Relaxed point defects in Ti5Rh6Cu (Immm)

Each is one defect in a periodic cell, named by the atoms that it adds and removes. Nearby atoms may have rearranged, and its site needn't be the most stable one. Unless it was free, the lattice is the bulk crystal's, which may come from another functional.

One Ti vacancy (Cu5Rh30Ti24), relaxed in r2SCAN:
59
Lattice="6.2642 3.329 -6.2101 6.2642 3.329 6.2101 -4.1762 -13.3159 0" pbc="T T T"
Ti 4.235 -6.644 -4.346
Ti 4.118 -0.014 -4.346
Rh 2.074 -8.277 -4.18
Rh 6.278 1.619 -4.18
Rh 2.089 -4.875 -4.101
Rh 6.263 -1.783 -4.101
Ti 4.176 -3.329 -3.962
Ti 2.082 -6.696 -2.213
Ti 6.271 0.038 -2.213
Rh -0.003 -8.275 -2.122
Rh 4.183 -8.268 -2.127
Rh 4.2 -5.191 -2.098
Rh 4.152 -1.467 -2.098
Rh 4.169 1.61 -2.127
Rh 8.355 1.617 -2.122
Ti 6.443 -6.67 -2.027
Ti 1.909 0.012 -2.027
Ti 6.264 3.329 -1.89
Ti 2.137 -3.358 -1.782
Ti 6.215 -3.3 -1.782
Rh -2.164 -11.71 0
Cu -0.003 -9.997 0
Rh -2.093 -8.159 0
Rh 2.082 -8.232 0
Ti 4.219 -6.767 0
Ti -0.007 -6.698 0
Rh 2.125 -5.211 0
Rh 6.301 -5.104 0
Cu 0.012 -3.428 0
Cu 4.176 -3.329 0
Cu 8.341 -3.23 0
Rh 2.051 -1.554 0
Rh 6.228 -1.447 0
Ti 8.359 0.04 0
Ti 4.133 0.109 0
Rh 10.446 1.501 0
Rh 6.27 1.574 0
Cu 8.356 3.339 0
Rh 10.517 5.052 0
Ti 2.137 -3.358 1.782
Ti 6.215 -3.3 1.782
Ti 6.264 3.329 1.89
Ti 6.443 -6.67 2.027
Ti 1.909 0.012 2.027
Rh -0.003 -8.275 2.122
Rh 4.183 -8.268 2.127
Rh 4.2 -5.191 2.098
Rh 4.152 -1.467 2.098
Rh 4.169 1.61 2.127
Rh 8.355 1.617 2.122
Ti 2.082 -6.696 2.213
Ti 6.271 0.038 2.213
Ti 4.176 -3.329 3.962
Rh 2.089 -4.875 4.101
Rh 6.263 -1.783 4.101
Rh 2.074 -8.277 4.18
Rh 6.278 1.619 4.18
Ti 4.235 -6.644 4.346
Ti 4.118 -0.014 4.346

One Rh vacancy (Cu5Rh29Ti25), relaxed in r2SCAN:
59
Lattice="6.2642 3.329 -6.2101 6.2642 3.329 6.2101 -4.1762 -13.3159 0" pbc="T T T"
Ti 4.188 -6.673 -4.385
Ti 4.31 0.009 -4.362
Rh 2.068 -8.397 -4.112
Rh 2.056 -5.138 -4.147
Rh 6.233 -1.848 -4.093
Rh 6.314 1.872 -4.065
Ti 4.02 -3.324 -4.006
Ti 6.252 -6.663 -2.182
Ti 2.144 0.025 -2.153
Ti 6.417 0.017 -2.2
Rh 4.206 -8.255 -2.14
Rh -0.077 -8.229 -2.143
Ti 2.044 -6.696 -2.143
Rh 4.106 -5.162 -2.073
Rh 4.2 -1.525 -2.094
Rh 4.259 1.614 -2.07
Rh 8.385 1.827 -2.043
Ti 2.071 -9.83 -1.76
Ti 6.155 -3.369 -1.808
Ti 2.068 -3.345 -1.842
Rh -2.047 -11.807 0
Cu -0.018 -9.925 0
Rh -2.148 -8.213 0
Ti 4.038 -6.927 0
Ti 0.023 -6.836 0
Ti 8.355 -6.607 0
Rh 2.046 -5.227 0
Rh 6.138 -5.225 0
Cu 8.303 -3.451 0
Cu 0.056 -3.307 0
Cu 4.113 -3.331 0
Rh 2.108 -1.51 0
Rh 6.287 -1.517 0
Ti 4.283 0.024 0
Ti 8.357 0.055 0
Rh 10.514 1.508 0
Rh 6.308 1.669 0
Cu 8.415 3.458 0
Rh 10.508 5.143 0
Ti 2.071 -9.83 1.76
Ti 6.155 -3.369 1.808
Ti 2.068 -3.345 1.842
Rh 8.385 1.827 2.043
Rh 4.206 -8.255 2.14
Rh -0.077 -8.229 2.143
Ti 2.044 -6.696 2.143
Rh 4.106 -5.162 2.073
Rh 4.2 -1.525 2.094
Rh 4.259 1.614 2.07
Ti 6.252 -6.663 2.182
Ti 2.144 0.025 2.153
Ti 6.417 0.017 2.2
Ti 4.02 -3.324 4.006
Rh 2.068 -8.397 4.112
Rh 2.056 -5.138 4.147
Rh 6.233 -1.848 4.093
Rh 6.314 1.872 4.065
Ti 4.188 -6.673 4.385
Ti 4.31 0.009 4.362

One Cu vacancy (Cu4Rh30Ti25), relaxed in r2SCAN:
59
Lattice="6.2642 3.329 -6.2101 6.2642 3.329 6.2101 -4.1762 -13.3159 0" pbc="T T T"
Ti 4.013 0.011 -4.496
Ti 4.194 -6.659 -4.381
Rh 2.122 -8.366 -4.109
Rh 2.068 -4.937 -4.098
Rh 6.228 -1.716 -4.137
Rh 6.26 1.727 -4.128
Ti 4.186 -3.351 -4.039
Ti 2.088 0 -2.261
Ti 2.078 -6.636 -2.171
Ti 6.343 -6.64 -2.221
Ti 6.186 -0.018 -2.221
Rh 0.036 -8.271 -2.073
Rh 4.206 -8.094 -2.121
Rh 4.197 -5.05 -2.112
Rh 4.142 -1.621 -2.101
Rh 8.322 1.436 -2.121
Rh 4.18 1.602 -2.082
Ti 6.264 -3.329 -1.866
Ti 2.07 -3.328 -1.829
Ti 6.428 3.318 -1.714
Ti -4.14 -13.288 0
Rh -2.074 -11.792 0
Cu 0.048 -10 0
Rh -2.072 -8.2 0
Rh 2.121 -8.129 0
Ti 0 -6.658 0
Ti 4.207 -6.573 0
Rh 2.072 -5.116 0
Rh 6.302 -5.09 0
Cu -0.048 -3.316 0
Cu 4.17 -3.336 0
Cu 8.359 -3.322 0
Rh 6.226 -1.568 0
Rh 2.074 -1.524 0
Ti 8.321 -0.085 0
Ti 4.14 -0.028 0
Rh 6.251 1.448 0
Rh 10.407 1.471 0
Rh 10.454 5.21 0
Ti 6.428 3.318 1.714
Ti 2.07 -3.328 1.829
Ti 6.264 -3.329 1.866
Rh 0.036 -8.271 2.073
Rh 4.206 -8.094 2.121
Rh 4.197 -5.05 2.112
Rh 4.142 -1.621 2.101
Rh 8.322 1.436 2.121
Rh 4.18 1.602 2.082
Ti 2.078 -6.636 2.171
Ti 6.343 -6.64 2.221
Ti 6.186 -0.018 2.221
Ti 2.088 0 2.261
Ti 4.186 -3.351 4.039
Rh 2.122 -8.366 4.109
Rh 2.068 -4.937 4.098
Rh 6.228 -1.716 4.137
Rh 6.26 1.727 4.128
Ti 4.194 -6.659 4.381
Ti 4.013 0.011 4.496
